Relaxed structures: Fm-3m Ag(111) on Pmmn Ag3Sn(100)

4 cells of Ag(111) on 1 of Ag3Sn(100), with [1-21] along [001]; the film is strained by +4.3% and +3.3% in the plane and −2.9% along its normal. The learned potential PET-MAD placed the film on the substrate, for up to three pairs of terminations. DFT then relaxed up to 6 Å on each side of the interface, with the rest of the substrate held and the rest of the film rigid, and the same atoms of each slab alone.

The slab of Pmmn Ag3Sn(100) alone (15 Ag and 5 Sn atoms), relaxed in r2SCAN+rVV10:
20
Lattice="5.1652 0 0 0 6.0215 0 0 0 23.04" pbc="T T F"
Sn 0.898 0.003 6.514
Ag 3.447 1.488 6.77
Ag 0.903 3.01 6.755
Ag 3.447 4.535 6.771
Ag 4.311 0.001 9.118
Ag 1.71 1.463 9.111
Sn 4.273 3.013 9.13
Ag 1.707 4.561 9.111
Sn 0.869 0 11.519
Ag 3.425 1.506 11.519
Ag 0.894 3.011 11.519
Ag 3.425 4.516 11.519
Ag 1.714 1.47 13.927
Sn 4.278 3.01 13.948
Ag 1.714 4.55 13.928
Ag 4.297 6.021 13.922
Ag 3.446 1.484 16.312
Ag 0.915 3.009 16.308
Ag 3.447 4.534 16.312
Sn 0.88 6.021 16.432

The strained slab of Fm-3m Ag(111) alone (20 Ag atoms), relaxed in r2SCAN+rVV10:
20
Lattice="5.1652 0 0 0 6.0215 0 0 0 22.4" pbc="T T F"
Ag 1.71 1.501 6.646
Ag 4.292 3.007 6.645
Ag 1.709 4.513 6.644
Ag 4.293 6.018 6.645
Ag 5.144 1.502 8.92
Ag 2.561 3.008 8.92
Ag 5.144 4.512 8.921
Ag 2.561 6.017 8.92
Ag 3.412 1.498 11.197
Ag 0.829 3.004 11.197
Ag 3.412 4.509 11.197
Ag 0.829 6.014 11.197
Ag 1.686 1.496 13.477
Ag 4.268 3.001 13.477
Ag 1.686 4.506 13.477
Ag 4.268 6.012 13.477
Ag 5.125 1.498 15.757
Ag 2.542 3.003 15.757
Ag 5.125 4.509 15.757
Ag 2.542 6.014 15.757
